Relaxed crystal structures

WTeSe (P-3m1), relaxed in r2SCAN+D4:
{"group": "P-3m1", "cell": {"a": 3.42, "c": 13.779}, "sites": [["W", "2d", "1/3", "2/3", 0.2346], ["Se", "2d", "2/3", "1/3", 0.1177], ["Te", "2d", "2/3", "1/3", 0.3693]]}

ThTeF2 (P21/m), relaxed in r2SCAN+D4:
{"group": "P2_1/m", "cell": {"a": 6.556, "b": 4.109, "c": 6.785, "beta": 114.25}, "sites": [["Th", "2e", 0.8091, 0.25, 0.146], ["Te", "2e", 0.2732, 0.25, 0.5412], ["F", "2e", 0.9835, 0.25, 0.8896], ["F", "2e", 0.4028, 0.25, 0.0456]]}

ThTeF2 (P4/nmm), relaxed in r2SCAN+D4:
{"group": "P4/nmm", "origin": 2, "cell": {"a": 5.485, "c": 6.057}, "sites": [["Th", "2c", 0.25, 0.25, 0.291], ["Te", "2a", 0.75, 0.25, 0], ["F", "4e", 0, 0, 0.5]]}

ThHfTe2F4 (P4mm), relaxed in r2SCAN+D4:
{"group": "P4mm", "cell": {"a": 5.258, "c": 5.885}, "sites": [["Th", "1a", 0, 0, 0.333], ["Hf", "1b", 0.5, 0.5, 0.7361], ["Te", "2c", 0.5, 0, 0.0114], ["F", "4d", 0.2635, 0.2635, 0.5428]]}

ThTeF2 (Cmcm), relaxed in r2SCAN+D4:
{"group": "Cmcm", "cell": {"a": 4.33, "b": 14.506, "c": 5.965}, "sites": [["Th", "4c", 0, 0.1224, 0.25], ["Te", "4c", 0, 0.7939, 0.25], ["F", "4c", 0, 0.5657, 0.25], ["F", "4a", 0, 0, 0]]}

ThTeF2 (Pmma), relaxed in r2SCAN+D4:
{"group": "Pmma", "cell": {"a": 7.597, "b": 4.061, "c": 6.009}, "sites": [["Th", "2e", 0.25, 0, 0.2222], ["Te", "2d", 0, 0.5, 0.5], ["F", "2a", 0, 0, 0], ["F", "2f", 0.25, 0.5, 0.0409]]}

ThTeF2 (I-4m2), relaxed in r2SCAN+D4:
{"group": "I-4m2", "cell": {"a": 4.376, "c": 9.784}, "sites": [["Th", "2a", 0, 0, 0], ["Te", "2c", 0, 0.5, 0.25], ["F", "4f", 0, 0.5, 0.9237]]}

ThTeIF (P21/m), relaxed in r2SCAN+D4:
{"group": "P2_1/m", "cell": {"a": 7.098, "b": 4.114, "c": 8.999, "beta": 108.26}, "sites": [["Th", "2e", 0.2727, 0.25, 0.1136], ["Te", "2e", 0.3769, 0.25, 0.8012], ["F", "2e", 0.9013, 0.25, 0.0189], ["I", "2e", 0.7999, 0.25, 0.6313]]}

ThTeF2 (Pmc21), relaxed in r2SCAN+D4:
{"group": "Pmc2_1", "cell": {"a": 4.062, "b": 6.037, "c": 7.543}, "sites": [["Th", "2a", 0, 0.2238, 0.25], ["Te", "2b", 0.5, 0.5341, 0.0263], ["F", "2a", 0, 0.0227, 0.9882], ["F", "2b", 0.5, 0.045, 0.2429]]}

ThTeF2 (Pmmn), relaxed in r2SCAN+D4:
{"group": "Pmmn", "origin": 2, "cell": {"a": 4.2, "b": 5.823, "c": 6.33}, "sites": [["Th", "2a", 0.25, 0.25, 0.1915], ["Te", "2b", 0.25, 0.75, 0.4201], ["F", "4e", 0.25, 0.5364, 0.9046]]}

ThTeF2 (R3m), relaxed in r2SCAN+D4:
{"group": "R3m", "cell": {"a": 4.17, "c": 16.372}, "sites": [["Th", "3a", 0, 0, 0], ["Te", "3a", 0, 0, 0.8021], ["F", "3a", 0, 0, 0.619], ["F", "3a", 0, 0, 0.3175]]}
